Relaxed structures: Fm-3m Th(111) on R-3m GeSb2Te4(0001)

13 cells of Th(111) on 9 of GeSb2Te4(0001), with [4-1-3] along [1-210]; the film is strained by −0.2% and −0.2% in the plane and +0.9% along its normal. The learned potential PET-MAD placed the film on the substrate, for up to three pairs of terminations. DFT then relaxed up to 6 Å on each side of the interface, with the rest of the substrate held and the rest of the film rigid, and the same atoms of each slab alone.

The interface (Ge18Sb36Te72Th52), relaxed in r2SCAN+rVV10:
178
Lattice="12.7795 0 0 -6.3898 11.0674 0 0 0 50.4" pbc="T T F"
Te 0.002 2.46 7.343
Te 4.262 2.46 7.343
Te 8.522 2.46 7.343
Te -2.128 6.149 7.343
Te 2.132 6.149 7.343
Te 6.392 6.149 7.343
Te -4.258 9.838 7.343
Te 0.002 9.838 7.343
Te 4.262 9.838 7.343
Sb 2.136 1.232 9.043
Sb 6.395 1.232 9.043
Sb 10.655 1.232 9.043
Sb 0.006 4.921 9.043
Sb 4.265 4.921 9.043
Sb 8.525 4.921 9.043
Sb -2.124 8.61 9.043
Sb 2.136 8.61 9.043
Sb 6.395 8.61 9.043
Te 0.001 0.002 11.053
Te 4.261 0.002 11.053
Te 8.521 0.002 11.053
Te -2.129 3.692 11.053
Te 2.131 3.692 11.053
Te 6.391 3.692 11.053
Te -4.258 7.381 11.053
Te 0.001 7.381 11.053
Te 4.261 7.381 11.053
Ge 0 2.459 12.709
Ge 4.26 2.459 12.709
Ge 8.52 2.459 12.709
Ge -2.13 6.149 12.709
Ge 2.13 6.149 12.709
Ge 6.39 6.149 12.709
Ge -4.26 9.838 12.709
Ge 0 9.838 12.709
Ge 4.26 9.838 12.709
Te 2.13 1.23 14.398
Te 6.39 1.23 14.398
Te 10.65 1.23 14.398
Te 0 4.919 14.398
Te 4.26 4.919 14.398
Te 8.52 4.919 14.398
Te -2.13 8.608 14.398
Te 2.13 8.608 14.398
Te 6.39 8.608 14.398
Sb 0 0 16.407
Sb 4.26 0 16.407
Sb 8.52 0 16.407
Sb -2.13 3.689 16.407
Sb 2.13 3.689 16.407
Sb 6.39 3.689 16.407
Sb -4.26 7.378 16.407
Sb 0 7.378 16.407
Sb 4.26 7.378 16.407
Te 0 2.459 18.107
Te 4.26 2.459 18.107
Te 8.52 2.459 18.107
Te -2.13 6.149 18.107
Te 2.13 6.149 18.107
Te 6.39 6.149 18.107
Te -4.26 9.838 18.107
Te 0 9.838 18.107
Te 4.26 9.838 18.107
Te 2.13 1.23 21.062
Te 6.39 1.23 21.062
Te 10.65 1.23 21.062
Te 0 4.919 21.062
Te 4.26 4.919 21.062
Te 8.52 4.919 21.062
Te -2.13 8.608 21.062
Te 2.13 8.608 21.062
Te 6.39 8.608 21.062
Sb 0 0 22.762
Sb 4.26 0 22.762
Sb 8.52 0 22.762
Sb -2.13 3.689 22.762
Sb 2.13 3.689 22.762
Sb 6.39 3.689 22.762
Sb -4.26 7.378 22.762
Sb 0 7.378 22.762
Sb 4.26 7.378 22.762
Te 0 2.459 24.77
Te 4.26 2.459 24.77
Te 8.52 2.459 24.77
Te -2.13 6.149 24.77
Te 2.13 6.149 24.77
Te 6.39 6.149 24.77
Te -4.26 9.838 24.77
Te 0 9.838 24.77
Te 4.26 9.838 24.77
Ge 2.13 1.23 26.459
Ge 6.39 1.23 26.459
Ge 10.65 1.23 26.459
Ge 0 4.919 26.459
Ge 4.26 4.919 26.459
Ge 8.52 4.919 26.459
Ge -2.13 8.608 26.459
Ge 2.13 8.608 26.459
Ge 6.39 8.608 26.459
Te -2.099 3.667 28.131
Te 2.117 3.711 28.11
Te -0.013 7.346 28.132
Te 6.328 11.053 28.147
Te 4.216 0.063 28.181
Te 6.451 3.701 28.186
Te 4.298 7.329 28.182
Te -4.254 7.428 28.19
Te 2.104 11.015 28.202
Sb -2.149 6.189 30.047
Sb -0.172 9.836 30.04
Sb 0.022 2.428 30.052
Sb 8.587 2.375 30.068
Sb 4.29 2.726 30.103
Sb 6.57 6.139 30.113
Sb 2.155 6.167 30.122
Sb 4.111 9.685 30.117
Sb -4.333 10.114 30.103
Te 6.34 1.269 31.706
Te 6.421 8.672 31.928
Te 10.77 1.021 31.999
Te -0.004 4.936 31.991
Te -2.374 8.66 31.979
Te 8.849 4.717 32.107
Te 1.717 8.51 32.144
Te 2.218 1.753 32.168
Te 4.383 5.326 32.174
Th 0.449 2.991 34.611
Th -1.935 5.628 34.579
Th 1.596 6.345 34.571
Th 4.967 7.343 34.64
Th -4.381 8.091 34.569
Th 6.001 10.697 34.574
Th 3.116 0.268 34.741
Th 9.787 2.311 34.699
Th 3.867 3.655 34.745
Th 7.19 4.71 34.729
Th -0.752 8.969 34.681
Th 2.602 10.011 34.736
Th 6.441 1.306 34.85
Th 10.386 0.203 37.596
Th 1.048 1.046 37.568
Th -1.44 3.597 37.596
Th 1.984 4.443 37.602
Th 5.403 5.302 37.605
Th 8.876 6.121 37.564
Th -0.448 6.975 37.579
Th 2.954 7.87 37.571
Th 6.43 8.704 37.563
Th -2.908 9.509 37.6
Th 4.455 1.88 37.671
Th 7.897 2.731 37.657
Th 0.515 10.4 37.654
Th 8.393 0.744 40.449
Th 11.834 1.595 40.449
Th 2.495 2.446 40.449
Th 5.936 3.298 40.449
Th 9.376 4.149 40.449
Th 0.037 5.001 40.449
Th 3.478 5.852 40.449
Th 6.918 6.703 40.449
Th -2.42 7.555 40.449
Th 1.02 8.406 40.449
Th 4.461 9.257 40.449
Th -4.878 10.109 40.449
Th -1.437 10.96 40.449
Th 2.966 0.472 43.19
Th 6.407 1.323 43.19
Th 9.848 2.175 43.19
Th 0.509 3.026 43.19
Th 3.949 3.877 43.19
Th 7.39 4.729 43.19
Th -1.949 5.58 43.19
Th 1.492 6.431 43.19
Th 4.932 7.282 43.19
Th -4.406 8.134 43.19
Th -0.966 8.985 43.19
Th 2.475 9.836 43.19
Th 5.915 10.688 43.19

The strained slab of Fm-3m Th(111) alone (Th52), relaxed in r2SCAN+rVV10:
52
Lattice="12.7795 0 0 -6.3898 11.0674 0 0 0 21.6" pbc="T T F"
Th 2.986 0.352 6.525
Th 6.427 1.204 6.525
Th 9.867 2.055 6.525
Th 0.529 2.906 6.525
Th 3.969 3.758 6.525
Th 7.41 4.609 6.525
Th -1.929 5.46 6.525
Th 1.512 6.312 6.525
Th 4.952 7.163 6.525
Th -4.387 8.014 6.525
Th -0.946 8.866 6.525
Th 2.495 9.717 6.525
Th 5.935 10.568 6.525
Th 10.355 0.06 9.376
Th 1.016 0.912 9.376
Th 4.456 1.763 9.376
Th 7.897 2.614 9.376
Th -1.442 3.466 9.376
Th 1.999 4.317 9.376
Th 5.439 5.168 9.376
Th 8.88 6.02 9.376
Th -0.459 6.871 9.376
Th 2.982 7.722 9.376
Th 6.422 8.574 9.376
Th -2.916 9.425 9.376
Th 0.524 10.276 9.376
Th 8.379 0.634 12.215
Th 11.819 1.486 12.215
Th 2.481 2.337 12.215
Th 5.921 3.188 12.215
Th 9.362 4.04 12.215
Th 0.023 4.891 12.215
Th 3.464 5.742 12.215
Th 6.904 6.594 12.215
Th -2.435 7.445 12.215
Th 1.006 8.296 12.215
Th 4.447 9.148 12.215
Th -4.892 9.999 12.215
Th -1.452 10.851 12.215
Th 2.952 0.362 14.957
Th 6.393 1.214 14.957
Th 9.833 2.065 14.957
Th 0.494 2.917 14.957
Th 3.935 3.768 14.957
Th 7.376 4.619 14.957
Th -1.963 5.471 14.957
Th 1.478 6.322 14.957
Th 4.918 7.173 14.957
Th -4.421 8.024 14.957
Th -0.98 8.876 14.957
Th 2.461 9.727 14.957
Th 5.901 10.579 14.957
